Relaxed structures: amorphous Bi65Ta35 oxide

A learned potential made each cell by melting and quenching, and DFT then relaxed it at 0 K.

A cell of the glass, with its volume free (Bi22O63Ta12), relaxed in r2SCAN+rVV10:
97
Lattice="11.5582 0 0 0 11.5582 0 0 0 11.5582" pbc="T T T"
O 4.152 0.54 0.317
O 10.473 5.779 0.592
Bi 7.614 8.242 0.759
Bi 4.885 2.738 0.957
O 8.324 10.713 1.048
Bi 8.686 4.389 1.114
Bi 5.637 10.815 1.14
Ta 8.477 0.968 1.323
O 6.561 1.193 1.293
Bi 10.84 10 1.314
O 7.642 6.225 1.538
O 1.256 11.055 1.55
O 10.386 0.812 1.731
O 2.65 3.636 1.707
Bi 2.817 7.869 1.699
O 1.553 5.982 1.751
Bi 1.137 1.607 1.864
O 6.513 4.091 1.911
O 9.444 8.238 1.891
O 0.62 8.413 2.024
O 4.334 6.044 2.06
Bi 11.008 6.635 2.464
O 3.734 10.012 2.514
Ta 6.028 5.822 2.763
O 2.851 1.164 3.157
O 8.474 1.391 3.248
O 6.406 7.66 3.31
Bi 2.545 4.954 3.472
O 10.428 10.366 3.561
O 5.509 0.181 3.719
O 0.037 1.713 3.847
O 0.407 4.595 3.772
O 2.62 7.45 3.768
Ta 3.565 11.201 3.932
Ta 10.072 0.61 3.977
Bi 8.187 8.725 4.331
O 5.787 5.156 4.478
Bi 0.999 8.635 4.898
O 2.129 10.412 4.897
O 9.927 7.552 5.182
O 7.761 10.751 5.175
O 4.809 9.909 5.362
Bi 11.509 3.415 5.454
Ta 6.087 11.537 5.531
O 2.148 3.169 5.601
O 9.282 4.769 5.65
Bi 4.859 7.794 5.71
O 4.146 0.861 5.829
O 10.03 0.95 5.804
O 6.846 1.645 6.071
O 7.08 7.987 6.069
Bi 6.781 3.822 6.172
O 2.336 7.65 6.329
Ta 9.941 6.256 6.52
O 0.121 5.377 6.615
Ta 3.275 2.328 6.824
O 4.726 3.668 6.801
O 0.475 9.703 6.952
O 2.013 0.962 7.489
O 6.18 10.853 7.537
Bi 8.753 0.521 7.564
Bi 2.604 10.237 7.571
O 9.216 9.508 7.839
Bi 1.562 6.539 7.92
O 8.677 6.503 7.935
O 11.176 7.481 7.919
O 4.957 7.989 7.928
Bi 7.379 8.324 8.243
O 9.213 2.614 8.388
O 2.83 3.419 8.423
O 6.699 3.88 8.415
O 4.745 1.748 8.567
Ta 10.988 9.583 8.566
O 10.392 11.493 8.897
O 2.515 8.354 9.015
Ta 5.606 0.079 9.148
Bi 0.58 1.345 9.078
Ta 4.701 3.693 9.142
O 4.657 5.609 9.074
O 1.109 10.709 9.23
O 7.278 1.156 9.314
O 3.839 10.915 9.311
Ta 7.894 2.989 9.681
Ta 4.092 7.363 9.653
Bi 10.068 6.564 10.064
O 10.938 8.666 10.241
O 8.325 7.642 10.429
O 6.014 3.077 10.604
O 8.505 4.646 10.578
O 6.256 10.635 10.591
O 3.721 3.754 10.839
O 1.602 1.194 10.938
O 2.772 6.484 10.851
O 5.119 8.107 10.938
Bi 2.491 10.823 11.17
O 8.692 2.215 11.437
Bi 1.879 4.657 11.49

A cell of the glass, with its volume free (Bi22O63Ta12), relaxed in r2SCAN+rVV10:
97
Lattice="11.4425 0 0 0 11.4425 0 0 0 11.4425" pbc="T T T"
O 8.88 10.298 0.114
Ta 7.765 0.412 0.503
O 1.644 5.674 0.451
O 6.151 1.902 0.685
Bi 11.147 11.404 0.786
O 5.049 5.22 0.869
O 8.394 4.005 1.018
Bi 7.007 5.988 1.226
O 0.256 8.421 1.326
O 9.361 1.066 1.372
O 0.784 1.578 1.746
O 3.706 2.121 1.94
O 3.159 7.884 1.975
O 2.628 10.269 1.991
Bi 3.154 5.722 2.126
O 6.854 0.103 2.165
Bi 4.767 9.426 2.252
Bi 10.079 3.754 2.364
O 6.043 7.557 2.353
Ta 5.361 1.497 2.564
Ta 1.483 8.751 2.763
O 10.062 5.945 2.9
Bi 9.114 8.349 2.854
Bi 2.148 0.689 3.139
O 0.518 10.549 3.102
O 4.586 0.077 3.492
O 1.519 6.758 3.468
O 9.386 10.365 3.465
O 8.567 2.929 3.638
O 7.026 5.535 3.59
O 5.826 2.656 3.923
O 10.982 8.193 3.975
O 4.32 6.005 4.164
Bi 8.396 0.651 4.288
Ta 6.117 7.136 4.299
O 4.944 8.746 4.327
O 11.363 4.294 4.364
Ta 11.278 6.23 4.499
O 7.789 8.096 4.496
O 10.56 1.245 4.555
O 2.155 9.093 4.587
Bi 7.372 3.95 5.056
Bi 11.032 10.371 5.112
O 1.622 2.557 5.368
Bi 3.665 3.44 5.365
Ta 11.236 2.736 5.642
Bi 3.037 7.258 5.585
O 10.005 6.339 5.915
O 1.131 6.313 6.022
O 9.018 10.98 6.111
O 1.338 0.021 6.174
O 9.425 3.685 6.158
O 6.01 6.795 6.208
Bi 3.145 10.467 6.317
O 4.015 1.441 6.373
O 7.262 1.535 6.525
O 5.482 3.616 6.838
O 3.039 4.738 6.904
O 0.198 4.123 7.083
Bi 6.52 9.365 7.131
O 10.881 1.68 7.224
O 1.783 8.82 7.287
Ta 5.61 1.78 7.362
Ta 9.819 5.097 7.447
O 4.356 8.487 7.634
O 8.068 5.724 7.721
Bi 9.072 0.561 7.977
Ta 1.567 5.173 8.016
O 5.512 11.153 8.009
Bi 6.065 6.073 8.204
Bi 11.048 8.647 8.207
Bi 1.119 0.857 8.359
O 11.23 6.122 8.507
O 8.159 10.03 8.488
O 2.831 10.649 8.634
O 10.992 10.823 8.554
O 2.649 6.595 8.832
O 6.779 8.041 8.805
Ta 2.911 8.513 8.931
O 9.462 3.88 8.958
O 5.446 2.016 9.217
O 1.733 3.836 9.295
O 9.675 8.255 9.938
O 1.027 8.445 9.858
Bi 4.584 11.155 10.012
Ta 7.99 9.038 10.232
O 7.004 4.314 10.285
O 4.032 9.075 10.358
O 0.437 1.247 10.524
O 8.288 1.665 10.471
Ta 8.766 3.461 10.641
O 6.63 10.659 10.767
Bi 5.149 3.417 10.941
Bi 0.07 6.937 11.219
Bi 1.218 3.13 11.337
O 10.632 3.738 11.326
O 7.261 7.784 11.351

A cell of the glass, with its volume free (Bi22O63Ta12), relaxed in r2SCAN+rVV10:
97
Lattice="11.4781 0 0 0 11.4781 0 0 0 11.4781" pbc="T T T"
O 4.09 4.902 0.114
O 6.971 5.056 0.093
Bi 6.952 0.089 0.241
O 0.252 1.692 0.531
O 7.791 9.507 0.577
O 2.254 3.159 1.102
O 0.032 4.727 1.219
Bi 3.628 7.312 1.181
O 7.341 2.036 1.29
Bi 9.523 2.191 1.306
O 4.573 9.844 1.259
O 2.582 11.396 1.432
O 4.709 2.287 1.629
Ta 10.095 5.86 1.561
Ta 3.816 3.946 1.775
Ta 6.945 5.609 1.827
O 5.768 7.126 1.797
O 8.757 4.606 2.212
O 8.335 7.037 2.263
Bi 1.362 1.547 2.393
O 3.088 5.678 2.461
Bi 7.253 8.933 2.504
O 5.741 4.453 2.657
O 2.698 8.546 2.72
Bi 0.134 9.65 2.727
O 10.994 7.002 2.792
O 10.894 0.265 2.882
Ta 3.651 10.27 2.951
Bi 6.217 2.044 3.141
O 9.394 9.525 3.208
O 4.722 0.294 3.549
O 8.859 2.075 3.737
O 3.178 3.333 3.67
O 7.323 11.353 3.656
O 1.993 10.816 3.877
O 0.01 3.846 3.997
Bi 1.092 5.719 4.084
O 4.694 9.321 4.33
Bi 9.37 0.068 4.49
Bi 9.467 3.851 4.71
Bi 9.442 7.73 4.74
O 0.019 9.159 4.816
O 7.415 6.323 4.931
Bi 5.915 10.762 5.283
Ta 3.637 3.519 5.447
O 4.91 5.002 5.394
O 7.692 9.243 5.571
O 5.067 2.376 5.714
O 10.986 6.103 5.672
Bi 1.919 9.577 5.789
O 2.414 5.192 5.94
O 2.235 2.495 6.299
O 9.957 2.463 6.272
Ta 6.196 6.063 6.275
O 4.512 7.139 6.897
O 1.276 7.64 7.019
O 9.632 7.995 6.999
Bi 7.085 2.482 7.093
Bi 0.207 3.444 7.115
O 1.149 10.998 7.221
O 6.774 4.609 7.369
O 8.81 10.882 7.493
O 3.991 11.023 7.537
Ta 2.729 6.169 7.638
Ta 11.073 6.743 7.642
O 6.833 7.392 7.594
Ta 8.102 9.167 7.555
O 6.152 9.708 7.858
O 10.086 5.116 8.038
Bi 2.416 1.056 8.107
O 5.528 1.674 8.279
O 3.728 4.782 8.408
O 1.098 5.541 8.4
Ta 5.113 8.038 8.651
O 0.312 2.105 8.769
O 8.114 2.749 8.942
O 3.218 7.615 8.874
Ta 5.388 11.344 8.879
Bi 9.633 0.751 9.249
Bi 1.122 9.436 9.197
O 11.029 7.697 9.271
O 8.347 8.675 9.376
O 7.208 11.438 9.572
Bi 8.686 4.714 9.662
O 5.581 6.678 9.809
O 10.78 10.397 9.827
Bi 5.318 4.542 9.932
O 4.679 9.554 9.893
O 2.087 11.32 10.002
O 4.58 0.469 10.518
O 9.933 3.457 10.848
Bi 9.674 8.797 10.943
Bi 0.686 3.489 10.951
O 2.2 9.046 11.223
O 9.684 6.463 11.348
Ta 3.315 10.573 11.283
O 9.067 0.532 11.424

A cell of the glass, with its volume free (Bi24O66Ta12), relaxed in r2SCAN+rVV10:
102
Lattice="11.6722 0 0 0 11.6722 0 0 0 11.6722" pbc="T T T"
Bi 8.092 5.667 0.042
Bi 2.48 9.946 0.445
Bi 5.262 7.89 0.514
Bi 10.968 0.006 0.642
Ta 8.449 2.143 0.759
Ta 2.238 6.281 0.816
O 4.398 1.99 1.006
Bi 10.746 7.796 1.112
Ta 5.299 0.493 1.443
O 3.129 7.897 1.427
O 3.265 4.912 1.535
O 6.131 6.17 1.533
O 7.191 0.885 1.633
O 7.725 3.635 1.644
O 9.995 1.84 1.729
O 4.322 10.505 1.656
O 8.887 6.706 1.788
O 0.645 6.193 1.905
Bi 5.442 4.13 2.003
O 0.895 0.272 2.28
O 6.645 8.771 2.49
Bi 0.726 2.536 2.771
O 5.129 0.711 3.375
O 2.694 2.199 3.381
Bi 7.444 6.896 3.417
Bi 0.838 10.347 3.73
O 10.268 10.511 3.833
Bi 5.538 9.915 3.926
Bi 8.938 0.686 4.147
O 2.102 6.928 4.084
O 5.922 4.764 4.22
Bi 0.046 6.239 4.153
O 9.262 7.736 4.28
O 11.457 1.601 4.45
O 0.856 4.207 4.356
O 2.928 11.01 4.386
Ta 3.702 1.254 4.619
O 5.074 7.856 4.756
O 7.529 10.674 4.853
O 7.221 1.837 5.135
O 8.378 4.288 5.183
Ta 3.51 6.963 5.28
O 4.607 2.751 5.367
Ta 6.596 3.659 5.559
Bi 9.485 9.288 5.594
O 11.553 8.246 5.743
O 0.611 10.913 5.809
O 4.763 0.154 6.091
O 2.172 1.322 6.062
O 9.753 0.555 6.212
O 3.623 5.408 6.21
Ta 11.579 1.048 6.287
Bi 1.502 4.051 6.386
O 0.424 5.889 6.385
O 2.674 8.009 6.617
Bi 2.7 10.649 6.704
Bi 6.774 0.35 6.815
O 11.446 2.85 6.992
Bi 8.939 5.356 7.011
O 6.713 4.924 7.092
O 8.291 7.753 7.175
Ta 0.777 7.7 7.328
O 6.136 2.422 7.431
Bi 3.915 2.371 7.771
O 8.72 3.372 7.99
O 1.085 9.427 8.08
O 0.191 0.48 8.265
O 5.568 10.903 8.495
O 2.94 0.115 8.605
O 5.703 7.808 8.599
O 1.605 6.418 8.658
O 11.041 7.614 8.737
Bi 3.899 6.462 8.84
O 4.355 4.317 8.933
Ta 7.491 7.794 8.892
Bi 6.798 3.818 9.084
O 1.913 2.551 9.243
Bi 10.334 2.757 9.207
O 10.975 4.765 9.211
O 8.013 5.927 9.184
Bi 10.861 9.901 9.185
O 8.121 9.618 9.309
O 4.729 1.744 9.743
Ta 1.423 0.851 9.811
Ta 4.514 11.39 9.88
Ta 0.195 6.175 10.07
O 3.842 9.643 10.52
O 0.599 10.702 10.576
O 8.804 3.171 10.849
Bi 3.719 3.409 10.969
O 3.835 6.514 10.995
O 7.322 7.676 10.99
O 2.816 0.35 11.119
O 1.449 5.123 11.057
O 8.926 0.451 11.231
O 0.185 1.569 11.156
O 10.286 6.387 11.267
O 0.932 7.639 11.33
O 10.029 9.369 11.318
O 5.827 11.492 11.31
O 5.697 4.083 11.429
Bi 7.961 10.113 11.374

A cell of the glass, with its volume free (Bi22O63Ta12), relaxed in r2SCAN+rVV10:
97
Lattice="11.4995 0 0 0 11.4995 0 0 0 11.4995" pbc="T T T"
O 2.095 3.422 0.05
Bi 3.499 11.01 0.136
O 8.08 5.641 0.305
O 9.523 11.32 0.34
Bi 7.33 11.035 0.365
O 1.724 0.815 0.474
Ta 9.687 1.776 0.505
Ta 3.779 4.266 0.59
O 3.478 7.889 0.712
Ta 1.519 8.462 1.223
O 9.675 3.566 1.326
O 5.349 5.237 1.304
Bi 5.431 7.346 1.311
O 11.134 8.908 1.317
O 11.115 6.015 1.511
O 4.372 2.658 1.601
Bi 7.5 4.087 1.686
O 2.075 10.224 1.84
O 8.178 1.484 1.964
O 2.673 5.115 1.954
Bi 9.366 7.029 1.981
O 11.184 1.465 2.056
Bi 0.244 4.041 2.083
Ta 1.387 0.707 2.398
O 7.247 10.564 2.473
O 1.73 7.739 2.895
O 3.4 0.423 3.072
O 8.318 5.446 3.135
O 1.959 2.395 3.214
Ta 3.988 2.26 3.428
O 4.681 7.154 3.356
Ta 7.386 0.74 3.568
O 6.085 2.14 3.743
O 0.73 11.111 3.833
Bi 3.051 5.952 3.896
O 10.935 4.273 4.047
O 4.11 4.034 4.134
O 10.119 7.371 4.056
Bi 6.333 9.08 4.258
Bi 2.37 9.744 4.265
Bi 10.27 9.545 4.49
O 8.797 0.85 4.753
O 6.327 11.144 4.821
Bi 11.007 2.245 5.138
Bi 9.746 5.541 5.228
O 0.668 8.874 5.35
O 4.155 1.753 5.447
O 8.056 9.07 5.447
O 4.816 8.975 5.819
Bi 5.661 3.118 6.105
O 1.327 3.152 6.147
O 0.262 5.763 6.231
O 2.742 10.802 6.17
O 0.437 0.676 6.485
O 9.787 3.345 6.484
O 10.069 10.195 6.571
Bi 7.931 11.003 6.779
Bi 2.618 1.355 7.018
O 3.129 5.24 6.972
Ta 1.458 4.703 7.328
Bi 0.334 7.955 7.325
Ta 3.939 9.686 7.278
O 6.95 1.901 7.406
O 2.409 8.56 7.679
Ta 11.115 11.297 7.934
O 4.512 2.954 7.961
O 4.493 11.342 8.024
O 9.528 0.628 8.376
Bi 8.795 2.919 8.484
O 4.972 8.609 8.579
O 1.074 6.165 8.731
O 11.46 9.612 8.763
O 7.23 10.28 8.781
O 1.498 3.4 8.87
O 7.237 4.688 8.899
O 8.047 7.649 8.856
O 0.909 0.651 9.075
Bi 5.004 5.071 9.086
Bi 5.401 1.552 9.318
O 9.701 4.97 9.261
Ta 6.568 8.752 9.654
Ta 8.213 6.07 9.92
Bi 2.904 7.667 9.961
O 3.327 1.245 10.051
Ta 1.529 2.066 10.289
O 6.194 6.817 10.333
O 5.046 3.523 10.571
Bi 11.472 5.552 10.573
O 9.919 7.07 10.63
O 3.487 5.558 10.662
O 8.33 2.172 10.79
Bi 10.222 9.291 10.843
O 2.18 9.642 10.796
O 11.17 2.231 10.859
O 1.094 7.379 11.116
O 5.547 9.609 11.08
O 8.019 9.072 11.248

A cell of the glass, with its volume free (Bi22O63Ta12), relaxed in r2SCAN+rVV10:
97
Lattice="11.4158 0 0 0 11.4158 0 0 0 11.4158" pbc="T T T"
O 5.442 9.475 0.228
Bi 9.169 3.473 0.259
Bi 3.497 3.819 0.444
O 9.901 9.775 0.487
Bi 6.522 0.946 0.588
Ta 1.022 1.148 0.706
O 7.807 7.491 0.846
O 3.242 9.754 1.235
Ta 11.315 8.817 1.416
O 8.41 1.317 1.598
O 5.263 2.338 1.615
O 10.686 7.047 1.66
O 0.706 10.785 1.653
O 4.721 7.199 1.867
O 2.737 0.873 1.966
O 0.06 2.05 2.016
Ta 4.997 8.991 2.062
O 9.168 5.063 2.501
O 5.441 11.216 2.463
Bi 0.091 5.154 2.77
Bi 8.542 7.191 2.836
O 1.302 8.682 2.804
Bi 9.887 0.242 2.909
Ta 2.273 10.464 2.943
O 10.058 9.424 3.024
O 2.453 5.708 3.134
Ta 4.291 1.586 3.164
Bi 4.759 5.277 3.213
O 6.61 9.138 3.166
O 3.741 9.264 3.58
O 3.637 3.144 3.785
O 6.781 6.231 3.779
Bi 8.499 3.676 4.192
Ta 6.398 10.806 4.206
O 3.313 0.278 4.255
O 11.379 6.501 4.431
O 5.765 1.291 4.468
O 10.762 3.861 4.475
O 1.103 10.708 4.459
O 8.157 11.268 4.502
Bi 2.391 7.12 4.656
O 4.408 6.298 5.042
O 6.192 4.076 5.148
O 10.428 0.949 5.18
Bi 11.098 9.042 5.171
Bi 0.865 2.061 5.285
O 8.669 5.281 5.56
O 5.633 10.077 5.719
Bi 6.56 6.082 5.93
O 8.195 2.263 6.146
O 1.86 5.569 6.198
Bi 2.931 10.68 6.218
Bi 10.793 5.316 6.278
O 9.608 10.06 6.544
Ta 9.092 0.592 6.593
Bi 6.057 2.517 6.595
O 10.179 7.521 6.755
O 1.244 9.206 6.788
O 1.781 0.882 6.945
O 0.065 3.124 6.908
O 7.456 8.397 7.088
O 3.582 3.405 7.341
O 7.468 0.034 7.515
O 4.513 0.416 7.517
Ta 2.706 5.01 7.773
Ta 9.155 8.551 7.886
Bi 6.023 9.985 7.866
O 9.944 0.999 8.178
O 6.53 4.13 8.165
O 3.984 6.1 8.56
O 1.273 7.062 8.745
Bi 3.4 1.677 8.832
Bi 0.161 2.357 8.932
O 1.425 4.426 8.981
Bi 1.171 9.191 8.977
O 10.345 9.667 9.028
O 9.445 7.033 9.274
O 3.564 9.27 9.406
O 6.365 6.534 9.597
O 7.833 8.988 9.622
O 10.231 3.676 9.851
O 4.6 3.267 10.022
Ta 6.352 4.369 9.995
O 4.806 0.454 10.314
Bi 9.305 10.989 10.323
Bi 0.51 6.077 10.417
Ta 7.925 7.207 10.424
Bi 4.209 6.962 10.565
O 2.126 11.31 10.73
O 7.227 2.783 10.805
O 8.058 5.154 10.772
O 10.944 0.899 10.935
Ta 3.78 10.401 10.867
O 1.81 2.588 11.155
O 2.518 5.684 11.193
O 0.806 8.249 11.222
O 5.228 5.212 11.399
